Relaxed structures from a DFT study of B on Ga's site next to interstitial H in GaAs (F-43m)

They can include metastable forms and reference structures, such as a clean host or a free molecule. Learned potentials proposed many of the starting structures, and made any amorphous part.

A periodic cell (As128BGa127H, charge +1), relaxed in DD-r2SCAN (8.6% exact exchange):
257
Lattice="-11.3152 11.3152 11.3152 11.3152 -11.3152 11.3152 11.3152 11.3152 -11.3152" pbc="T T T"
Ga 11.307 8.556 -8.528
Ga 8.543 11.317 -8.517
As 7.069 7.068 -7.064
As 12.717 7.117 -7.108
As 9.898 9.904 -7.06
As 7.108 12.727 -7.1
Ga 11.312 5.683 -5.677
Ga 5.682 11.311 -5.675
Ga 5.652 5.652 -5.65
Ga 8.483 8.483 -5.65
As 12.727 4.26 -4.257
As 4.26 12.723 -4.255
As 7.058 4.234 -4.234
As 4.237 7.064 -4.235
As 9.897 7.071 -4.239
As 7.073 9.898 -4.239
Ga 5.638 2.821 -2.818
Ga 11.316 2.838 -2.837
Ga 16.959 2.85 -2.834
Ga 2.822 5.649 -2.819
Ga 8.478 5.652 -2.827
Ga 14.14 5.667 -2.835
Ga 5.654 8.482 -2.827
Ga 11.313 8.487 -2.827
Ga 2.838 11.312 -2.836
Ga 8.49 11.313 -2.827
Ga 5.674 14.132 -2.836
Ga 2.876 16.925 -2.846
As 7.07 1.416 -1.413
As 12.728 1.418 -1.419
As 18.367 1.446 -1.398
As 4.199 4.205 -1.401
As 9.9 4.243 -1.416
As 15.552 4.253 -1.415
As 1.413 7.075 -1.413
As 7.056 7.057 -1.411
As 12.728 7.074 -1.414
As 4.243 9.9 -1.414
As 9.898 9.897 -1.412
As 1.419 12.723 -1.415
As 7.077 12.726 -1.412
As 4.263 15.538 -1.408
As 1.462 18.332 -1.394
As 1.24 1.27 -1.23
Ga 5.662 0.009 0.009
Ga 16.962 0.004 0.004
Ga 2.775 2.782 0.023
Ga 8.487 2.829 0
Ga 14.143 2.828 -0.005
Ga 5.632 5.636 0.002
Ga 0.002 5.665 0.005
Ga 11.315 5.655 -0.004
Ga 2.827 8.49 0.002
Ga 8.477 8.479 -0.003
Ga -0.002 11.313 0.004
Ga 5.655 11.316 -0.001
Ga 2.826 14.137 0.003
B -0.005 0.09 0.09
As 1.24 -1.23 1.271
As -1.262 1.317 1.317
As 7.07 -1.414 1.416
As 12.728 -1.419 1.418
As 18.367 -1.398 1.447
As 4.244 1.42 1.42
As 9.899 1.408 1.408
As 15.556 1.417 1.418
As 7.069 4.243 1.414
As 12.73 4.24 1.41
As 1.418 4.255 1.422
As -1.412 7.077 1.417
As 4.243 7.075 1.416
As 9.899 7.07 1.409
As 1.419 9.904 1.422
As 7.07 9.901 1.412
As -1.419 12.724 1.425
As 4.244 12.729 1.418
As 1.414 15.558 1.417
As -1.4 18.382 1.43
As 4.186 18.438 1.4
Ga 5.638 -2.818 2.822
Ga 11.316 -2.838 2.838
Ga 2.775 0.022 2.782
Ga 8.487 -0.001 2.83
Ga 14.143 -0.005 2.828
Ga 0.025 2.812 2.813
Ga 5.659 2.835 2.835
Ga 11.32 2.816 2.816
Ga 16.987 2.823 2.824
Ga 14.157 5.646 2.816
Ga -2.819 5.653 2.826
Ga 2.834 5.667 2.836
Ga 8.484 5.662 2.825
Ga 0.002 8.49 2.833
Ga 5.657 8.491 2.829
Ga 11.321 8.482 2.813
Ga -2.84 11.314 2.844
Ga 2.837 11.316 2.84
Ga 8.479 11.326 2.816
Ga -0.003 14.141 2.833
Ga 5.651 14.154 2.828
Ga -2.833 16.965 2.841
Ga 2.817 16.992 2.826
Ga 16.959 -2.834 2.85
As 7.058 -4.234 4.235
As 4.199 -1.401 4.205
As 9.9 -1.416 4.243
As 7.069 1.414 4.243
As 12.73 1.409 4.241
As -1.406 4.222 4.223
As 4.246 4.249 4.25
As 9.892 4.225 4.225
As 15.569 4.236 4.237
As -4.234 7.067 4.239
As 1.418 7.077 4.249
As 7.072 7.076 4.247
As 12.737 7.065 4.228
As -1.415 9.902 4.248
As 9.901 9.902 4.221
As 1.415 12.731 4.246
As 7.072 12.736 4.242
As -1.416 15.557 4.249
As 4.235 15.572 4.237
As 12.727 -4.257 4.26
As 15.552 -1.415 4.253
As 1.418 1.422 4.256
As 4.26 9.905 4.261
As -4.262 12.728 4.264
Ga 2.822 -2.819 5.649
Ga 5.632 0.002 5.636
Ga 14.157 2.815 5.646
Ga -5.643 5.648 5.648
Ga 0.004 5.647 5.647
Ga 11.333 5.615 5.616
Ga 8.482 8.514 5.637
Ga 11.296 11.318 5.632
Ga 11.312 -5.677 5.683
Ga 5.652 -5.65 5.653
Ga 8.478 -2.827 5.653
Ga 14.14 -2.835 5.667
Ga 0.002 0.004 5.665
Ga 11.315 -0.005 5.656
Ga -2.819 2.826 5.653
Ga 2.834 2.836 5.667
Ga 8.484 2.824 5.662
Ga 5.658 5.664 5.664
Ga -2.827 8.485 5.658
Ga 2.834 8.491 5.664
Ga -5.684 11.316 5.69
Ga 0 11.317 5.661
Ga 5.68 11.323 5.678
Ga -2.836 14.143 5.666
Ga 2.827 14.152 5.654
As 9.866 7.024 7.024
As 7.069 -7.065 7.069
As 12.717 -7.108 7.117
As 4.237 -4.236 7.064
As 9.897 -4.24 7.071
As 1.413 -1.413 7.075
As 7.056 -1.411 7.057
As 12.728 -1.414 7.074
As -1.412 1.416 7.077
As 4.243 1.416 7.075
As 9.899 1.409 7.07
As -4.234 4.239 7.068
As 1.418 4.248 7.077
As 7.072 4.247 7.077
As 12.737 4.228 7.065
As -7.058 7.064 7.064
As -1.413 7.064 7.065
As 4.253 7.081 7.081
As -4.244 9.902 7.075
As 1.415 9.902 7.074
As 7.116 9.91 7.116
As -1.415 12.731 7.074
As 4.244 12.735 7.073
Ga 11.606 8.182 8.183
Ga 8.483 -5.65 8.483
Ga 5.654 -2.827 8.482
Ga 11.313 -2.827 8.487
Ga 2.827 0.002 8.49
Ga 8.477 -0.004 8.48
Ga 0.002 2.833 8.491
Ga 5.657 2.829 8.491
Ga 11.321 2.812 8.482
Ga 8.482 5.637 8.515
Ga -2.827 5.657 8.485
Ga 2.834 5.664 8.492
Ga -5.651 8.483 8.483
Ga 0 8.481 8.482
Ga 5.665 8.497 8.497
Ga -2.828 11.317 8.49
Ga 2.827 11.319 8.486
Ga 8.492 11.402 8.508
Ga 11.307 -8.528 8.557
Ga -8.547 11.309 8.582
H 10.868 9.428 9.428
As 9.898 -7.06 9.905
As 7.073 -4.24 9.899
As 4.243 -1.414 9.9
As 9.898 -1.412 9.898
As 1.419 1.422 9.904
As 7.07 1.411 9.901
As -1.415 4.247 9.903
As 9.901 4.221 9.903
As 4.26 4.261 9.905
As -4.244 7.074 9.902
As 1.415 7.074 9.903
As 7.116 7.116 9.911
As -7.063 9.904 9.904
As -1.414 9.897 9.897
As 4.242 9.904 9.904
As 9.898 10.27 10.27
Ga 8.543 -8.517 11.318
Ga 5.682 -5.676 11.311
Ga 2.838 -2.836 11.312
Ga 8.49 -2.827 11.313
Ga -0.002 0.004 11.313
Ga 5.655 -0.002 11.317
Ga -2.84 2.844 11.315
Ga 2.837 2.84 11.317
Ga 8.479 2.815 11.326
Ga 11.296 5.631 11.319
Ga -5.684 5.69 11.316
Ga 0 5.66 11.317
Ga 5.68 5.678 11.324
Ga -2.828 8.49 11.317
Ga 2.827 8.486 11.319
Ga -8.547 8.582 11.309
Ga 0.001 11.31 11.311
Ga 8.492 8.508 11.403
As 7.108 -7.101 12.727
As 4.26 -4.255 12.723
As 1.419 -1.415 12.723
As 7.077 -1.412 12.726
As -1.419 1.424 12.725
As 4.244 1.418 12.73
As 1.415 4.246 12.731
As 7.072 4.242 12.736
As -4.262 4.264 12.728
As -1.415 7.073 12.731
As 4.245 7.073 12.735
Ga 5.674 -2.836 14.132
Ga 2.826 0.002 14.138
Ga -0.003 2.833 14.142
Ga -2.836 5.666 14.143
Ga 5.651 2.828 14.154
Ga 2.827 5.654 14.152
As 4.263 -1.408 15.538
As 1.414 1.417 15.558
As -1.416 4.249 15.557
As 4.235 4.237 15.572
Ga 2.875 -2.846 16.926
Ga -2.833 2.84 16.966
Ga 2.817 2.826 16.992
As 1.462 -1.395 18.333
As -1.4 1.43 18.382
As 4.186 1.4 18.438

A periodic cell (As128BGa127H, net moment 1 μB), relaxed in DD-r2SCAN (8.6% exact exchange):
257
Lattice="-11.3152 11.3152 11.3152 11.3152 -11.3152 11.3152 11.3152 11.3152 -11.3152" pbc="T T T"
Ga 11.314 8.496 -8.492
As 7.067 7.069 -7.065
As 12.722 7.073 -7.07
As 9.897 9.902 -7.073
As 7.072 12.731 -7.074
Ga 11.304 5.657 -5.655
Ga 8.483 8.485 -5.656
Ga 5.658 11.315 -5.656
Ga 5.652 5.653 -5.647
Ga 14.139 8.455 -5.625
As 7.02 4.229 -4.193
As 12.723 4.243 -4.243
As 9.886 7.065 -4.236
As 15.559 7.052 -4.223
As 7.067 9.894 -4.239
As 12.722 9.899 -4.244
As 4.244 12.733 -4.246
Ga 5.561 2.829 -2.765
Ga 11.31 2.828 -2.828
Ga 8.466 5.65 -2.821
Ga 14.138 5.645 -2.816
Ga 5.652 8.476 -2.823
Ga 11.304 8.485 -2.828
Ga 2.832 11.32 -2.828
Ga 8.483 11.312 -2.832
Ga 5.667 14.147 -2.84
Ga 2.829 16.978 -2.828
As 7.055 1.419 -1.409
As 18.385 1.414 -1.416
As 9.893 4.24 -1.411
As 15.556 4.235 -1.406
As 7.02 7.022 -1.4
As 12.723 7.072 -1.414
As 4.243 9.903 -1.416
As 9.879 9.884 -1.411
As 1.422 12.731 -1.406
As 7.071 12.73 -1.419
As 4.246 15.559 -1.42
As 1.417 18.394 -1.411
As 1.487 1.636 -1.34
As 4.021 4.17 -1.34
B 2.611 3.046 -0.217
Ga 16.97 0 -0.001
Ga 0.063 0.096 0
Ga 8.479 2.825 0.004
Ga 14.139 2.824 0.005
Ga 5.561 5.594 0
Ga 11.309 5.657 0.001
Ga 16.968 5.658 0.004
Ga 2.818 8.492 -0.01
Ga 8.454 8.458 0
Ga 14.139 8.487 0
Ga -0.001 11.32 0.004
Ga 5.657 11.317 -0.001
Ga 11.303 11.306 -0.003
Ga 2.833 14.148 0.005
Ga 0 16.978 0.001
H 3.32 2.337 0.492
As 1.487 4.17 1.194
As 1.419 -1.398 1.41
As 18.387 -1.412 1.414
As 9.901 1.415 1.415
As 15.556 1.412 1.417
As 21.205 1.422 1.408
As 7.055 4.238 1.41
As 12.728 4.249 1.419
As 4.235 7.082 1.408
As 9.895 7.071 1.416
As 1.412 9.903 1.415
As 7.069 9.9 1.414
As 12.724 9.901 1.414
As -1.418 12.733 1.416
As 4.245 12.731 1.417
As 9.897 12.728 1.411
As 1.408 15.559 1.419
As 7.069 15.558 1.409
As -1.414 18.392 1.416
As 4.48 1.177 1.652
Ga 0.063 2.829 2.733
Ga 2.828 5.594 2.733
Ga 16.973 -2.83 2.83
Ga 8.503 -0.007 2.836
Ga 14.142 -0.001 2.83
Ga 19.799 0.001 2.828
Ga 11.313 2.835 2.83
Ga 16.97 2.83 2.829
Ga -2.819 5.653 2.824
Ga 8.476 5.658 2.823
Ga 14.14 5.669 2.839
Ga 0.004 8.476 2.824
Ga 5.656 8.488 2.828
Ga 11.311 8.489 2.832
Ga -2.828 11.315 2.83
Ga 2.827 11.317 2.829
Ga 8.487 11.314 2.83
Ga -0.012 14.147 2.839
Ga 5.658 14.145 2.83
Ga -2.832 16.976 2.832
Ga 2.822 16.975 2.83
Ga 2.826 -0.07 2.899
Ga 5.727 2.831 2.899
As 9.912 -1.419 4.248
As 15.558 -1.415 4.244
As 1.419 1.419 4.227
As 12.729 1.42 4.241
As -1.365 4.229 4.192
As 4.238 4.238 4.227
As 15.557 4.248 4.244
As 9.899 4.25 4.245
As 1.428 7.022 4.192
As -4.238 7.069 4.239
As 7.07 7.075 4.242
As -1.412 9.894 4.239
As 4.242 9.9 4.241
As 9.904 9.906 4.25
As -4.246 12.731 4.244
As 1.409 12.73 4.244
As 7.072 12.729 4.244
As 4.237 15.558 4.241
As 4.257 -1.464 4.293
As 7.121 1.4 4.293
As 12.732 7.093 4.26
As -1.436 15.556 4.26
Ga -0.001 0.006 5.648
Ga -2.801 2.83 5.626
Ga 0.007 5.65 5.638
Ga 5.651 5.658 5.648
Ga 2.827 8.458 5.626
Ga 8.485 -2.828 5.657
Ga 14.143 -2.831 5.66
Ga 5.664 -0.007 5.675
Ga 11.321 0.005 5.658
Ga 2.832 2.825 5.651
Ga 8.518 2.833 5.69
Ga 14.143 2.834 5.657
Ga -5.655 5.661 5.655
Ga 11.315 5.668 5.66
Ga -2.828 8.485 5.655
Ga 8.487 8.489 5.659
Ga -0.004 11.312 5.655
Ga 5.658 11.315 5.659
Ga -2.861 14.145 5.686
Ga 2.823 14.144 5.657
Ga 5.652 16.966 5.658
As 9.895 -4.238 7.067
As 15.551 -4.248 7.077
As 7.076 -1.419 7.084
As 12.733 -1.407 7.069
As -1.414 1.413 7.068
As 4.242 1.415 7.073
As 9.921 1.413 7.093
As -4.227 4.241 7.051
As 1.417 4.24 7.065
As 12.729 4.249 7.073
As 7.073 4.25 7.071
As -7.071 7.077 7.074
As -1.408 7.065 7.058
As 4.244 7.071 7.068
As 9.907 7.086 7.079
As -4.245 9.902 7.07
As 1.416 9.884 7.051
As 7.078 9.906 7.076
As -1.42 12.728 7.074
As 4.239 12.728 7.069
As 7.064 15.554 7.069
Ga 11.307 -8.456 8.479
Ga 8.466 -5.646 8.475
Ga 14.113 -5.65 8.479
Ga 5.652 -2.829 8.493
Ga 11.303 -2.809 8.475
Ga 2.823 -0.001 8.485
Ga 8.486 0.005 8.493
Ga 0 2.828 8.482
Ga 5.658 2.834 8.485
Ga 11.327 2.834 8.499
Ga -2.828 5.657 8.476
Ga 2.829 5.657 8.482
Ga 8.488 5.668 8.487
Ga -5.664 8.496 8.487
Ga 0 8.485 8.476
Ga 5.66 8.489 8.483
Ga 11.322 8.506 8.494
Ga -2.839 11.321 8.486
Ga 2.825 11.306 8.475
Ga 8.496 11.32 8.492
Ga 5.652 14.14 8.487
Ga -8.487 11.412 8.551
As 9.876 -7.054 9.883
As 7.064 -4.24 9.905
As 12.711 -4.219 9.883
As 4.237 -1.412 9.901
As 9.897 -1.407 9.905
As 1.408 1.411 9.9
As 7.069 1.42 9.901
As -1.415 4.243 9.895
As 4.246 4.249 9.9
As 9.901 4.249 9.901
As -4.242 7.073 9.894
As 1.414 7.072 9.895
As 7.088 7.093 9.904
As -7.077 9.917 9.906
As -1.416 9.899 9.894
As 4.242 9.901 9.896
As 9.95 9.952 9.915
As 1.413 12.726 9.895
Ga 8.48 -8.476 11.305
Ga 11.306 -5.649 11.285
Ga 8.488 -2.831 11.315
Ga 5.658 -0.001 11.314
Ga -2.83 2.829 11.311
Ga 2.833 2.824 11.311
Ga 8.485 2.834 11.315
Ga 0.012 5.645 11.31
Ga -5.658 5.659 11.31
Ga 5.667 5.669 11.312
Ga -8.483 8.493 11.319
Ga -2.798 8.455 11.311
Ga 2.828 8.487 11.311
Ga 8.514 8.518 11.315
Ga -5.588 11.245 11.314
Ga -0.003 11.315 11.31
As 7.069 -7.07 12.73
As 4.239 -4.24 12.731
As 9.905 -4.248 12.723
As 7.072 -1.415 12.73
As 4.245 1.412 12.729
As 1.421 4.235 12.728
As 7.071 4.248 12.729
As -7.073 7.071 12.73
As -1.395 7.052 12.731
As 4.244 7.075 12.726
As -4.194 9.851 12.745
As 1.414 9.903 12.725
Ga 5.658 -2.83 14.145
Ga 2.827 0 14.142
Ga -0.001 2.825 14.14
Ga 5.657 2.83 14.142
Ga -2.829 5.651 14.139
Ga 2.832 5.658 14.14
Ga 0.006 8.486 14.139
Ga -5.651 8.469 14.152
As 4.242 -1.412 15.559
As 1.412 1.414 15.557
As -1.418 4.239 15.551
As 4.243 4.245 15.557
As -4.239 7.06 15.563
As 1.418 7.075 15.551
Ga 2.827 -2.797 17.002
Ga 0.004 0.005 16.984
Ga 5.656 0.001 16.971
Ga -2.828 2.829 16.975
Ga 2.818 2.839 16.967
Ga -0.012 5.669 16.954
As 1.428 -1.363 18.437
As -1.41 1.422 18.392
As 4.235 1.422 18.377
As 1.395 4.262 18.363

A periodic cell (As128BGa127H, charge -1), relaxed in DD-r2SCAN (8.6% exact exchange):
257
Lattice="-11.3152 11.3152 11.3152 11.3152 -11.3152 11.3152 11.3152 11.3152 -11.3152" pbc="T T T"
Ga 8.563 11.292 -8.556
Ga 11.433 8.529 -8.528
As 7.077 7.073 -7.073
As 12.74 7.061 -7.06
As 9.935 9.878 -7.097
As 7.123 12.714 -7.121
Ga 5.662 5.659 -5.659
Ga 11.321 5.657 -5.657
Ga 8.504 8.496 -5.675
Ga 5.688 11.32 -5.686
As 7.08 9.9 -4.252
As 4.259 12.728 -4.26
As 7.061 4.237 -4.236
As 12.728 4.239 -4.239
As 4.245 7.069 -4.24
As 9.898 7.07 -4.246
Ga 5.64 2.82 -2.82
Ga 11.315 2.826 -2.826
Ga 16.973 2.824 -2.824
Ga 2.831 5.649 -2.825
Ga 8.481 5.656 -2.831
Ga 14.143 5.654 -2.825
Ga 5.663 8.487 -2.835
Ga 11.315 8.487 -2.835
Ga 2.838 11.318 -2.837
Ga 8.489 11.315 -2.834
Ga 5.659 14.146 -2.833
Ga 2.819 16.991 -2.811
As 7.065 1.409 -1.409
As 12.73 1.412 -1.412
As 18.388 1.42 -1.42
As 4.193 4.192 -1.399
As 9.897 4.241 -1.414
As 15.555 4.242 -1.411
As 1.416 7.069 -1.414
As 7.055 7.055 -1.413
As 12.727 7.073 -1.415
As 4.246 9.9 -1.418
As 9.897 9.896 -1.415
As 1.419 12.731 -1.418
As 7.073 12.729 -1.417
As 4.244 15.561 -1.416
As 1.436 18.412 -1.38
Ga 5.637 -0.002 0.002
Ga 11.312 0 0
Ga 16.978 0.011 -0.011
Ga 2.759 2.752 0.024
Ga 8.48 2.826 0
Ga 14.144 2.828 0.005
Ga 5.628 5.627 -0.004
Ga 11.313 5.657 -0.001
Ga 2.829 8.485 -0.002
Ga 8.477 8.476 -0.003
Ga -0.001 11.318 0
Ga 5.657 11.316 -0.002
Ga 2.827 14.15 0.001
Ga 0.002 16.993 0.002
As 1.302 -1.302 1.302
As 7.065 -1.416 1.417
As 12.73 -1.412 1.413
As 18.384 -1.41 1.41
As 4.218 1.38 1.437
As 9.899 1.418 1.419
As 15.56 1.414 1.417
As 1.41 4.246 1.41
As 7.062 4.234 1.416
As 12.727 4.244 1.417
As -1.415 7.069 1.417
As 4.241 7.067 1.414
As 9.897 7.069 1.415
As 1.412 9.9 1.413
As 7.07 9.898 1.412
As -1.418 12.731 1.419
As 4.242 12.73 1.412
As 1.416 15.565 1.417
As -1.381 18.412 1.437
Ga 5.66 -2.841 2.841
Ga 11.314 -2.825 2.825
Ga 16.979 -2.827 2.827
Ga 2.786 -0.118 2.787
Ga 8.48 -0.001 2.828
Ga 14.145 0.002 2.83
Ga 0.023 2.752 2.759
Ga 5.639 2.811 2.82
Ga 11.311 2.837 2.839
Ga 16.981 2.826 2.831
Ga -2.826 5.649 2.831
Ga 2.826 5.65 2.827
Ga 8.479 5.652 2.828
Ga 14.143 5.656 2.834
Ga -0.002 8.485 2.83
Ga 5.658 8.482 2.829
Ga 11.313 8.486 2.831
Ga -2.838 11.318 2.839
Ga 2.825 11.316 2.825
Ga 8.487 11.31 2.83
Ga 5.66 14.14 2.829
Ga 0 14.15 2.828
Ga -2.812 16.991 2.82
Ga 2.84 16.97 2.841
As 12.733 -4.236 4.236
As 9.9 -1.412 4.243
As 15.563 -1.414 4.242
As 1.436 1.38 4.219
As 7.069 1.416 4.245
As 12.73 1.418 4.246
As -1.399 4.192 4.194
As 4.241 4.238 4.242
As 15.561 4.24 4.246
As -4.24 7.069 4.246
As 1.413 7.067 4.242
As 7.075 7.069 4.247
As 12.728 7.074 4.248
As -1.418 9.9 4.246
As 4.235 9.897 4.236
As 9.901 9.899 4.246
As 1.412 12.73 4.243
As 7.072 12.727 4.241
As -1.417 15.561 4.245
As 7.082 -4.25 4.25
As 4.254 -1.426 4.255
As 9.902 4.26 4.26
As -4.26 12.728 4.26
As 4.249 15.548 4.25
Ga 11.315 -5.648 5.648
Ga 0.002 -0.002 5.638
Ga -2.821 2.82 5.641
Ga 2.819 2.811 5.64
Ga -0.005 5.627 5.629
Ga 5.647 11.315 5.648
Ga 5.663 -5.663 5.664
Ga 2.84 -2.841 5.661
Ga 8.489 -2.829 5.661
Ga 14.148 -2.828 5.659
Ga 5.658 -0.006 5.659
Ga 11.314 0.002 5.658
Ga 8.483 2.833 5.66
Ga 14.142 2.835 5.663
Ga -5.66 5.659 5.662
Ga 5.656 5.653 5.656
Ga 11.31 5.686 5.688
Ga -2.836 8.487 5.663
Ga 2.828 8.482 5.659
Ga 8.489 8.484 5.666
Ga -5.687 11.32 5.688
Ga -0.002 11.316 5.658
Ga -2.834 14.146 5.66
Ga 2.828 14.14 5.661
As 7.075 -7.075 7.076
As 12.734 -7.052 7.053
As 4.249 -4.25 7.082
As 9.903 -4.241 7.073
As 1.416 -1.416 7.065
As 7.076 -1.414 7.077
As 12.732 -1.412 7.071
As -1.41 1.409 7.066
As 4.244 1.416 7.07
As 9.901 1.417 7.074
As -4.237 4.237 7.061
As 1.415 4.234 7.063
As 7.078 4.254 7.079
As 12.73 4.252 7.081
As -7.074 7.073 7.078
As -1.414 7.055 7.056
As 4.246 7.069 7.076
As 9.916 7.121 7.124
As -4.253 9.9 7.081
As 1.412 9.898 7.071
As 7.052 9.896 7.053
As -7.122 12.714 7.124
As -1.418 12.729 7.074
As 4.24 12.727 7.073
Ga 11.348 -8.476 8.476
Ga 8.49 -5.658 8.491
Ga 5.66 -2.829 8.49
Ga 11.32 -2.829 8.488
Ga 2.827 -0.001 8.48
Ga 8.488 0 8.489
Ga -0.001 2.826 8.481
Ga 5.659 2.833 8.484
Ga 11.314 2.834 8.49
Ga -2.832 5.656 8.482
Ga 2.827 5.652 8.48
Ga 8.495 5.674 8.495
Ga -5.676 8.496 8.504
Ga -0.004 8.476 8.478
Ga 5.666 8.484 8.49
Ga -2.835 11.315 8.49
Ga 2.829 11.31 8.488
Ga 8.475 11.281 8.476
Ga 11.338 8.556 8.564
Ga -8.557 11.292 8.564
As 9.894 -7.074 9.895
As 7.072 -4.241 9.904
As 4.242 -1.412 9.9
As 9.902 -1.415 9.903
As 1.419 1.418 9.9
As 7.073 1.417 9.901
As -1.414 4.241 9.898
As 9.905 4.249 9.906
As 4.259 4.26 9.902
As -4.246 7.07 9.899
As 1.414 7.069 9.897
As 7.123 7.121 9.917
As -7.097 9.878 9.935
As -1.416 9.896 9.898
As 4.245 9.899 9.901
H 10.004 -10.005 10.005
As 12.566 -9.977 9.977
As 9.977 10.064 9.978
B 10.698 -10.698 10.698
Ga 8.475 -8.476 11.349
Ga 11.304 -5.663 11.305
Ga 5.647 -5.648 11.315
Ga 2.824 -2.825 11.315
Ga 8.487 -2.83 11.32
Ga -0.001 0 11.313
Ga 5.657 0.002 11.315
Ga -2.827 2.826 11.315
Ga 2.838 2.837 11.312
Ga 8.489 2.834 11.315
Ga -5.657 5.657 11.321
Ga -0.001 5.657 11.313
Ga 5.688 5.686 11.311
Ga -2.836 8.487 11.316
Ga 2.83 8.486 11.314
Ga 8.563 8.556 11.339
Ga -8.529 8.529 11.433
As 9.977 -9.977 12.566
As 7.052 -7.052 12.735
As 4.235 -4.236 12.734
As 1.412 -1.412 12.731
As 7.07 -1.412 12.732
As -1.413 1.412 12.731
As 4.246 1.418 12.73
As -4.239 4.239 12.729
As 1.416 4.244 12.728
As 7.081 4.252 12.731
As -7.061 7.061 12.741
As -1.416 7.073 12.728
As 4.248 7.073 12.729
Ga 5.658 -2.828 14.149
Ga 2.829 0.002 14.146
Ga 0.004 2.828 14.145
Ga 5.663 2.835 14.143
Ga -2.826 5.654 14.144
Ga 2.833 5.656 14.144
As 4.241 -1.414 15.564
As 1.416 1.414 15.561
As -1.412 4.242 15.556
As 4.245 4.24 15.562
Ga 2.826 -2.827 16.98
Ga -0.011 0.011 16.979
Ga -2.825 2.824 16.973
Ga 2.831 2.826 16.982
As 1.41 -1.41 18.385
As -1.421 1.42 18.389
